Relaxed structures from a DFT study of SiF2 adsorbed on Ir(111)

They can include metastable forms and reference structures, such as a clean host or a free molecule. Learned potentials proposed many of the starting structures, and made any amorphous part.

A slab (F2Ir96Si), relaxed in rev-vdW-DF2 with the first 64 atoms held:
99
Lattice="10.9144 0 0 -5.4572 9.4522 0 0 0 27.5" pbc="T T F"
Ir 1.364 0.788 6
Ir 4.093 0.788 6
Ir 6.822 0.788 6
Ir 9.55 0.788 6
Ir 0 3.151 6
Ir 2.729 3.151 6
Ir 5.457 3.151 6
Ir 8.186 3.151 6
Ir -1.364 5.514 6
Ir 1.364 5.514 6
Ir 4.093 5.514 6
Ir 6.822 5.514 6
Ir -2.729 7.877 6
Ir 0 7.877 6
Ir 2.729 7.877 6
Ir 5.457 7.877 6
Ir 0 0 8.228
Ir 2.729 0 8.228
Ir 5.457 0 8.228
Ir 8.186 0 8.228
Ir -1.364 2.363 8.228
Ir 1.364 2.363 8.228
Ir 4.093 2.363 8.228
Ir 6.822 2.363 8.228
Ir -2.729 4.726 8.228
Ir 0 4.726 8.228
Ir 2.729 4.726 8.228
Ir 5.457 4.726 8.228
Ir -4.093 7.089 8.228
Ir -1.364 7.089 8.228
Ir 1.364 7.089 8.228
Ir 4.093 7.089 8.228
Ir 0 1.575 10.456
Ir 2.729 1.575 10.456
Ir 5.457 1.575 10.456
Ir 8.186 1.575 10.456
Ir -1.364 3.938 10.456
Ir 1.364 3.938 10.456
Ir 4.093 3.938 10.456
Ir 6.822 3.938 10.456
Ir -2.729 6.301 10.456
Ir 0 6.301 10.456
Ir 2.729 6.301 10.456
Ir 5.457 6.301 10.456
Ir -4.093 8.665 10.456
Ir -1.364 8.665 10.456
Ir 1.364 8.665 10.456
Ir 4.093 8.665 10.456
Ir 1.364 0.788 12.684
Ir 4.093 0.788 12.684
Ir 6.822 0.788 12.684
Ir 9.55 0.788 12.684
Ir 0 3.151 12.684
Ir 2.729 3.151 12.684
Ir 5.457 3.151 12.684
Ir 8.186 3.151 12.684
Ir -1.364 5.514 12.684
Ir 1.364 5.514 12.684
Ir 4.093 5.514 12.684
Ir 6.822 5.514 12.684
Ir -2.729 7.877 12.684
Ir 0 7.877 12.684
Ir 2.729 7.877 12.684
Ir 5.457 7.877 12.684
Ir 0.008 0 14.904
Ir -1.355 2.367 14.902
Ir 1.372 2.363 14.912
Ir 4.098 2.355 14.899
Ir 6.823 2.356 14.904
Ir -2.716 4.732 14.905
Ir 0.004 4.727 14.892
Ir 2.73 4.725 14.898
Ir 5.462 4.723 14.896
Ir -4.079 7.089 14.904
Ir -1.351 7.092 14.921
Ir 1.357 7.083 14.905
Ir 4.093 7.086 14.905
Ir -2.726 9.448 14.895
Ir -0.002 9.437 14.908
Ir 2.725 9.444 14.903
Ir 0.011 1.571 17.084
Ir 2.746 1.571 17.083
Ir 5.472 1.581 17.084
Ir 8.204 1.571 17.082
Ir -1.35 3.926 17.078
Ir 1.379 3.932 17.084
Ir 4.108 3.931 17.079
Ir 6.834 3.928 17.083
Ir -2.751 6.277 17.087
Ir 2.754 6.29 17.087
Ir 5.469 6.292 17.08
Ir -4.089 8.663 17.08
Ir 1.408 8.674 17.078
Ir 4.11 8.659 17.081
Ir 0.045 6.262 17.182
Ir -1.369 8.697 17.182
Si -0.69 7.462 19.064
F -1.783 6.829 20.057
F 0.373 8.081 20.097

A slab (F2Ir96Si), relaxed in rev-vdW-DF2 with the first 64 atoms held:
99
Lattice="10.9144 0 0 -5.4572 9.4522 0 0 0 27.5" pbc="T T F"
Ir 1.364 0.788 6
Ir 4.093 0.788 6
Ir 6.822 0.788 6
Ir 9.55 0.788 6
Ir 0 3.151 6
Ir 2.729 3.151 6
Ir 5.457 3.151 6
Ir 8.186 3.151 6
Ir -1.364 5.514 6
Ir 1.364 5.514 6
Ir 4.093 5.514 6
Ir 6.822 5.514 6
Ir -2.729 7.877 6
Ir 0 7.877 6
Ir 2.729 7.877 6
Ir 5.457 7.877 6
Ir 0 0 8.228
Ir 2.729 0 8.228
Ir 5.457 0 8.228
Ir 8.186 0 8.228
Ir -1.364 2.363 8.228
Ir 1.364 2.363 8.228
Ir 4.093 2.363 8.228
Ir 6.822 2.363 8.228
Ir -2.729 4.726 8.228
Ir 0 4.726 8.228
Ir 2.729 4.726 8.228
Ir 5.457 4.726 8.228
Ir -4.093 7.089 8.228
Ir -1.364 7.089 8.228
Ir 1.364 7.089 8.228
Ir 4.093 7.089 8.228
Ir 0 1.575 10.456
Ir 2.729 1.575 10.456
Ir 5.457 1.575 10.456
Ir 8.186 1.575 10.456
Ir -1.364 3.938 10.456
Ir 1.364 3.938 10.456
Ir 4.093 3.938 10.456
Ir 6.822 3.938 10.456
Ir -2.729 6.301 10.456
Ir 0 6.301 10.456
Ir 2.729 6.301 10.456
Ir 5.457 6.301 10.456
Ir -4.093 8.665 10.456
Ir -1.364 8.665 10.456
Ir 1.364 8.665 10.456
Ir 4.093 8.665 10.456
Ir 1.364 0.788 12.684
Ir 4.093 0.788 12.684
Ir 6.822 0.788 12.684
Ir 9.55 0.788 12.684
Ir 0 3.151 12.684
Ir 2.729 3.151 12.684
Ir 5.457 3.151 12.684
Ir 8.186 3.151 12.684
Ir -1.364 5.514 12.684
Ir 1.364 5.514 12.684
Ir 4.093 5.514 12.684
Ir 6.822 5.514 12.684
Ir -2.729 7.877 12.684
Ir 0 7.877 12.684
Ir 2.729 7.877 12.684
Ir 5.457 7.877 12.684
Ir -1.359 2.36 14.896
Ir 1.372 2.365 14.904
Ir 4.098 2.37 14.903
Ir 6.825 2.365 14.905
Ir -2.727 4.725 14.898
Ir 0.01 4.726 14.898
Ir 2.741 4.736 14.908
Ir 5.459 4.736 14.905
Ir -4.091 7.085 14.891
Ir -1.36 7.083 14.912
Ir 1.37 7.09 14.895
Ir 4.097 7.076 14.921
Ir -2.727 9.443 14.902
Ir 0.004 9.445 14.904
Ir 2.736 9.44 14.904
Ir 5.459 9.438 14.904
Ir 0.016 1.57 17.082
Ir 2.742 1.563 17.082
Ir 5.471 1.563 17.081
Ir 8.2 1.57 17.079
Ir -1.35 3.929 17.078
Ir 1.367 3.923 17.084
Ir 4.107 3.896 17.078
Ir 6.844 3.923 17.087
Ir -2.715 6.292 17.084
Ir 0.013 6.289 17.083
Ir -4.074 8.659 17.078
Ir -1.355 8.658 17.084
Ir 1.368 8.662 17.079
Ir 4.103 8.697 17.086
Ir 2.7 6.289 17.183
Ir 5.514 6.284 17.182
Si 4.108 6.321 19.064
F 4.109 5.093 20.099
F 4.105 7.586 20.055

A slab (F2Ir96Si), relaxed in rev-vdW-DF2 with the first 64 atoms held:
99
Lattice="10.9144 0 0 -5.4572 9.4522 0 0 0 27.5" pbc="T T F"
Ir 1.364 0.788 6
Ir 4.093 0.788 6
Ir 6.822 0.788 6
Ir 9.55 0.788 6
Ir 0 3.151 6
Ir 2.729 3.151 6
Ir 5.457 3.151 6
Ir 8.186 3.151 6
Ir -1.364 5.514 6
Ir 1.364 5.514 6
Ir 4.093 5.514 6
Ir 6.822 5.514 6
Ir -2.729 7.877 6
Ir 0 7.877 6
Ir 2.729 7.877 6
Ir 5.457 7.877 6
Ir 0 0 8.228
Ir 2.729 0 8.228
Ir 5.457 0 8.228
Ir 8.186 0 8.228
Ir -1.364 2.363 8.228
Ir 1.364 2.363 8.228
Ir 4.093 2.363 8.228
Ir 6.822 2.363 8.228
Ir -2.729 4.726 8.228
Ir 0 4.726 8.228
Ir 2.729 4.726 8.228
Ir 5.457 4.726 8.228
Ir -4.093 7.089 8.228
Ir -1.364 7.089 8.228
Ir 1.364 7.089 8.228
Ir 4.093 7.089 8.228
Ir 0 1.575 10.456
Ir 2.729 1.575 10.456
Ir 5.457 1.575 10.456
Ir 8.186 1.575 10.456
Ir -1.364 3.938 10.456
Ir 1.364 3.938 10.456
Ir 4.093 3.938 10.456
Ir 6.822 3.938 10.456
Ir -2.729 6.301 10.456
Ir 0 6.301 10.456
Ir 2.729 6.301 10.456
Ir 5.457 6.301 10.456
Ir -4.093 8.665 10.456
Ir -1.364 8.665 10.456
Ir 1.364 8.665 10.456
Ir 4.093 8.665 10.456
Ir 1.364 0.788 12.684
Ir 4.093 0.788 12.684
Ir 6.822 0.788 12.684
Ir 9.55 0.788 12.684
Ir 0 3.151 12.684
Ir 2.729 3.151 12.684
Ir 5.457 3.151 12.684
Ir 8.186 3.151 12.684
Ir -1.364 5.514 12.684
Ir 1.364 5.514 12.684
Ir 4.093 5.514 12.684
Ir 6.822 5.514 12.684
Ir -2.729 7.877 12.684
Ir 0 7.877 12.684
Ir 2.729 7.877 12.684
Ir 5.457 7.877 12.684
Ir 0.001 0 14.898
Ir 2.738 0 14.898
Ir 5.47 0.01 14.908
Ir 8.187 0.01 14.905
Ir 1.368 2.357 14.912
Ir 4.098 2.364 14.894
Ir 6.825 2.351 14.921
Ir 9.551 2.36 14.892
Ir 0.001 4.717 14.902
Ir 2.733 4.72 14.904
Ir 5.464 4.715 14.904
Ir 8.187 4.712 14.904
Ir -4.088 7.087 14.896
Ir -1.358 7.092 14.903
Ir 1.369 7.097 14.903
Ir 4.096 7.091 14.905
Ir 0.012 1.566 17.084
Ir 2.741 1.563 17.082
Ir -1.347 3.933 17.078
Ir 1.373 3.931 17.084
Ir 4.096 3.936 17.079
Ir 6.831 3.971 17.086
Ir -2.713 6.297 17.082
Ir 0.013 6.289 17.082
Ir 2.741 6.29 17.081
Ir 5.471 6.296 17.079
Ir -1.362 8.649 17.084
Ir 1.378 8.623 17.079
Ir 4.115 8.649 17.086
Ir -4.08 8.656 17.078
Ir 5.427 1.563 17.182
Ir 8.242 1.557 17.182
Si 6.836 1.589 19.064
F 6.834 0.357 20.094
F 6.834 2.851 20.06
